Relaxed structures: amorphous Al82Y18 oxide

A learned potential made each cell by melting and quenching, and DFT then relaxed it at 0 K.

A cell of the glass, with its volume free (Al33O60Y7), relaxed in r2SCAN+rVV10:
100
Lattice="10.4975 0 0 0 10.4975 0 0 0 10.4975" pbc="T T T"
Al 2.997 2.013 0.202
O 4.831 2.191 0.216
O 10.003 7.106 0.257
Al 8.475 7.91 0.273
Al 4.444 8.452 0.343
O 1.01 9.226 0.304
Al 0.06 0.181 0.433
O 10.061 4.393 0.583
O 4.787 6.821 0.929
Al 7.907 10.399 1.113
O 2.885 3.578 1.22
O 6.317 4.324 1.226
O 1.327 1.208 1.378
Al 6.354 6.14 1.45
O 6.181 0.113 1.53
O 1.91 6.49 1.507
Al 0.707 7.805 1.513
O 9.389 0.792 1.634
O 8.159 8.745 1.808
Al 2.646 10.277 1.769
O 3.86 8.992 1.907
O 3.735 1.157 2.537
O 7.658 6.338 2.628
Al 0.093 1.743 2.725
Y 0.444 4.971 2.651
O 1.451 9.106 2.69
Al 3.167 2.857 2.816
Al 6.012 3.872 2.945
O 10.232 7.042 2.88
Al 5.542 0.861 2.977
Y 3.516 7.068 3.04
O 6.704 2.223 3.072
O 9.55 3.128 3.118
O 5.341 5.756 3.095
Al 8.604 7.72 3.284
O 1.604 2.854 3.612
O 4.493 3.438 3.804
O 0.496 0.719 4.101
O 2.174 5.571 4.067
Al 0.498 9.441 4.141
O 9.301 9.111 4.185
Al 8.173 2.873 4.258
O 7.117 4.319 4.305
Al 6.668 6.046 4.278
O 5.627 10.377 4.441
O 7.431 7.524 4.811
O 8.328 1.277 5.045
Al 1.647 1.718 5.011
O 4.142 8.099 4.954
O 3.128 0.848 5.307
Al 4.137 9.854 5.282
Y 7.64 9.703 5.443
Al 4.748 3.918 5.524
O 1.386 9.068 5.561
Al 2.153 5.124 5.73
O 5.375 5.602 5.757
O 9.083 3.493 5.952
O 3.058 3.649 6.084
Al 4.47 7.045 6.331
Al 9.389 1.701 6.392
O 0.748 1.914 6.532
O 0.591 5.523 6.518
O 5.587 2.811 6.567
O 2.917 6.384 6.818
Al 0.782 9.647 7.046
O 4.4 9.871 7.021
O 9.665 10.358 7.054
Al 9.822 4.484 7.194
Y 3.707 1.542 7.385
O 5.532 7.525 7.643
Al 1.403 6.707 7.667
O 7.287 9.632 7.657
O 8.255 1.706 7.804
Al 6.626 2.298 7.852
O 1.817 0.169 8.123
Al 5.641 9.256 8.093
O 1.003 8.313 8.164
Al 0.933 1.927 8.39
O 10.355 3.371 8.448
O 8.991 5.552 8.413
O 5.518 1.127 8.542
Y 6.698 5.861 8.465
Al 8.543 0.048 8.585
O 2.466 2.493 9.079
O 6.962 3.564 9.088
O 1.279 5.756 9.118
O 4.852 4.92 9.33
Al 2.121 9.327 9.376
O 10.236 1.088 9.479
O 3.217 7.978 9.66
Al 10.18 5.622 9.83
O 5.573 9.381 9.86
Y 8.898 2.841 10.063
O 8.839 9.494 10.052
O 7.521 1.023 10.179
Al 5.716 0.661 10.305
Al 5.612 3.67 10.264
Y 3.066 5.673 10.317
O 7.216 6.745 10.392
O 3.147 0.158 10.482

A cell of the glass, with its volume free (Al33O60Y7), relaxed in r2SCAN+rVV10:
100
Lattice="10.5536 0 0 0 10.5536 0 0 0 10.5536" pbc="T T T"
O 2.937 0.332 0.014
O 0.263 4.459 0.202
O 8.194 5.578 0.172
O 5.864 1.781 0.357
O 6.473 9.618 0.438
O 0.899 1.576 0.736
Al 2.865 7.403 0.827
O 3.101 5.613 0.914
Al 0.026 8.754 0.855
Al 9.657 1.283 0.957
Al 5.225 3.229 1.116
Al 5.628 8.203 1.148
O 8.85 2.959 1.152
Al 2.533 1.44 1.317
Al 6.388 0.52 1.444
O 3.494 2.957 1.381
O 9.114 7.989 1.459
Al 8.238 6.524 1.643
O 1.355 7.866 1.633
O 10.125 10.208 1.742
O 4.003 8.389 1.843
O 6.555 6.973 1.999
O 8.01 0.821 2.075
Al 2.663 4.378 2.311
O 6.285 3.454 2.501
Al 8.002 3.727 2.51
O 5.343 0.021 2.777
O 2.65 0.497 2.847
O 8.673 5.345 2.87
Al 9.12 9.274 2.972
O 1.544 3.073 3.138
Al 3.742 9.622 3.152
O 1.684 5.736 3.409
Al 1.31 7.492 3.379
O 3.885 4.365 3.589
O 7.455 8.952 3.569
Al 8.346 1.272 3.753
O 8.831 2.909 3.831
O 10.239 8.072 3.809
Al 2.163 1.672 4.119
Y 10.51 4.329 4.096
O 2.48 8.562 4.16
O 9.43 0.043 4.304
Y 6.478 6.934 4.301
Al 6.28 10.031 4.369
O 6.856 1.154 4.649
O 4.836 9.002 4.58
Y 5.345 3.019 4.66
Al 3.015 4.988 4.991
O 3.595 1.838 5.095
O 6.546 4.947 5.118
O 3.942 6.439 5.304
O 1.053 1.383 5.434
Al 9.897 7.883 5.521
Al 3.592 8.131 5.524
Al 10.316 0.311 5.83
O 1.541 4.33 5.782
O 8.25 7.417 5.793
O 0.484 6.691 6.013
O 9.326 4.528 6.129
O 6.89 9.854 6.159
O 4.138 4.166 6.285
Al 7.617 4.286 6.38
O 10.422 9.249 6.511
O 6.884 2.666 6.601
O 5.786 7.318 6.572
Al 7.381 0.94 6.659
Al 5.064 5.645 6.729
O 9.168 1.244 6.836
Al 0.288 5.098 6.853
Al 7.186 8.293 6.864
Y 2.572 2.541 7.067
O 3.074 8.321 7.171
O 6.571 4.945 7.667
O 0.443 3.258 8.014
Y 1.073 8.029 8.049
O 4.32 1.764 8.207
O 1.905 0.575 8.266
Al 9.577 2.193 8.311
O 7.026 0.699 8.433
O 0.61 5.857 8.41
O 4.362 6.098 8.368
O 7.347 8.338 8.607
Al 4.056 7.891 8.683
Y 6.153 2.736 8.776
O 4.747 9.576 8.772
Al 3.585 0.374 8.935
O 8.461 3.402 8.978
O 2.753 4.007 9.088
Al 6.478 9.782 9.2
Al 1.091 4.392 9.283
Y 6.685 6.247 9.336
O 9.795 1.083 9.665
O 2.613 7.688 9.686
Al 1.011 0.439 9.811
Al 3.822 5.14 9.832
O 0.448 9.266 9.823
O 5.111 7.406 10.241
O 5.381 4.384 10.305
Al 9.161 4.133 10.442

A cell of the glass, with its volume free (Al33O60Y7), relaxed in r2SCAN+rVV10:
100
Lattice="10.3626 0 0 0 10.3626 0 0 0 10.3626" pbc="T T T"
Al 4.345 7.11 0.052
O 1.73 3.293 0.325
O 6.115 0.652 0.374
O 3.358 5.436 0.503
O 8.07 6.447 0.503
Al 2.818 1.864 0.627
O 9.678 4.063 0.574
O 0.779 6.29 0.714
O 0.597 9.078 0.679
O 6.017 3.772 1.111
Al 9.512 5.698 1.078
Al 6.562 9.464 1.115
O 2.954 8.438 1.184
Al 5.513 2.068 1.302
O 8.34 9.576 1.33
O 9.378 1.799 1.619
Al 0.427 2.936 1.57
Al 1.299 7.663 1.805
O 1.559 1.451 2.037
O 3.966 1.608 2.04
O 4.778 6.77 1.997
Al 3.414 5.648 2.272
Y 6.661 5.607 2.265
O 5.339 9.399 2.467
O 6.587 1.57 2.746
Y 0.08 10.267 2.677
O 9.127 5.812 2.847
Al 3.852 8.296 2.83
O 10.354 8.118 2.935
Al 8.277 1.899 2.962
O 0.671 4.01 2.964
O 2.378 6.865 2.986
O 3.4 4.327 3.342
Al 2.934 1.117 3.423
O 7.115 7.453 3.394
Al 8.856 7.464 3.526
Al 5.805 0.259 3.609
O 2.552 9.699 3.635
O 8.503 3.394 3.778
O 8.929 0.658 4.038
O 6.109 4.41 3.986
Al 9.708 4.626 4.095
Al 1.912 3.93 4.253
O 4.503 1.019 4.493
O 2.378 2.299 4.614
O 4.167 7.914 4.627
Y 4.569 3.242 5.004
Al 7.378 3.92 5.129
O 6.386 9.959 5.096
O 8.844 7.787 5.222
O 0.589 4.371 5.391
Al 2.511 9.006 5.394
O 8.56 5.188 5.52
Y 6.594 7.839 5.518
Al 8.745 0.97 5.746
Al 3.715 6.559 5.747
O 0.824 9.516 5.763
O 7.478 2.214 5.867
O 3.151 4.831 5.865
Al 4.987 0.188 6.14
O 2.354 7.44 6.365
Al 9.903 8.5 6.382
O 10.113 1.756 6.466
O 6.179 4.121 6.48
O 3.324 10.074 6.586
O 5.182 6.565 6.657
O 8.73 9.841 6.743
Al 0.28 3.359 6.813
O 4.999 1.739 7.062
Al 9.003 5.717 7.193
O 10.221 7.012 7.349
Al 6.536 2.582 7.407
O 5.911 9.51 7.5
Y 1.286 0.584 7.596
O 1.814 2.907 7.576
Al 2.801 4.343 7.576
Al 5.874 5.359 7.78
O 9.477 4.129 7.892
O 7.484 6.374 7.895
Al 1.653 7.282 8.002
Al 7.559 9.924 8.025
O 4.337 4.419 8.312
O 7.291 1.25 8.376
O 1.779 5.494 8.5
O 1.081 8.931 8.51
O 6.71 3.67 8.861
Y 4.821 0.472 9
O 3.119 7.738 9.198
O 8.192 8.735 9.174
O 9.844 0.73 9.352
Al 7.15 7.191 9.548
Y 8.695 2.617 9.568
O 5.648 5.983 9.639
O 2.697 0.435 9.8
Al 5.212 4.077 9.868
Al 2.135 9.087 10.008
O 4.355 2.46 10.12
Al 1.769 5.026 10.213
Al 9.412 9.591 10.215
O 5.835 8.31 10.319

A cell of the glass, with its volume free (Al33O60Y7), relaxed in r2SCAN+rVV10:
100
Lattice="10.5727 0 0 0 10.5727 0 0 0 10.5727" pbc="T T T"
O 6.541 4.082 0.044
Al 9.498 0.914 0.079
O 0.595 1.488 0.053
O 1.799 4.053 0.09
Al 5.646 8.636 0.108
O 8.43 2.244 0.499
O 5.448 6.972 0.573
O 8.726 7.54 0.64
O 9.333 4.644 0.841
O 2.527 7.197 0.984
O 9.083 10.041 0.973
O 5.383 1.582 1.191
Al 5.46 3.384 1.236
Al 1.683 0.521 1.335
Al 2.507 3.636 1.643
O 5.609 9.503 1.62
O 0.122 6.554 1.695
O 4.1 4.316 1.992
O 2.293 1.97 2.213
Al 8.109 2.491 2.22
Al 1.386 7.866 2.231
O 1.985 9.577 2.2
Y 4.099 6.469 2.28
Al 10.17 4.903 2.406
O 0.095 0.751 2.48
Al 9.209 7.456 2.472
Al 5.751 0.574 2.56
O 6.753 3.582 2.565
O 7.55 0.862 2.702
O 1.161 4.113 2.734
Al 9.027 10.222 2.78
Al 0.693 2.368 3.086
O 7.963 8.645 3.071
O 10.41 8.619 3.128
Al 6.234 8.663 3.061
O 9.519 3.066 3.162
O 2.313 7.032 3.549
O 9.23 5.908 3.605
O 5.559 7.226 3.714
O 5.161 1.949 3.762
O 5.626 10.016 3.989
Al 6.287 3.304 4.253
Y 0.86 10.075 4.403
O 9.188 0.268 4.548
O 0.644 1.914 4.797
Al 9.42 2.264 5.012
O 7.641 2.499 4.999
Al 4.078 1.66 5.096
O 2.954 0.321 5.201
Y 7.022 0.399 5.279
O 5.572 4.534 5.27
Al 2.162 6.815 5.257
Al 9.525 5.705 5.368
O 3.074 2.979 5.667
O 0.523 6.426 5.843
Y 5.754 6.847 5.85
O 9.534 4.022 5.968
O 3.536 5.971 5.988
O 2.278 8.427 5.967
Al 4.058 4.311 6.19
O 5.372 1.63 6.315
O 8.234 6.522 6.253
Al 3.473 9.648 6.387
O 5.135 9.16 6.695
O 0.132 9.942 6.707
Y 1.531 1.59 6.797
O 9.537 1.689 6.863
O 7.51 10.242 7.243
Al 9.231 0.012 7.463
Al 8.927 3.25 7.461
Y 0.519 7.927 7.577
O 2.823 0.016 7.758
Al 5.748 2.436 7.832
O 4.547 3.849 7.877
Al 8.05 6.781 7.993
O 6.302 6.916 7.953
O 7.306 3.195 8.109
Al 6.001 9.826 8.249
O 1.83 3.014 8.38
O 9.105 8.084 8.523
O 5.463 1.005 8.879
O 9.715 3.358 9.048
Al 3.093 3.962 9.202
O 1.952 8.364 9.153
O 9.383 10.549 9.191
O 8.31 5.577 9.268
O 3.343 5.712 9.271
Al 2.979 9.734 9.274
O 0.473 6.307 9.418
O 4.602 9.136 9.365
Y 5.585 5.609 9.455
O 6.972 9.202 9.69
Al 0.701 3.032 9.759
Al 2.089 6.76 9.946
Al 8.245 3.855 10.11
Al 8.669 9.003 10.093
Al 4.46 1.324 10.309
O 4.126 3.052 10.31
Al 9.663 6.182 10.509
O 2.988 0.367 10.564
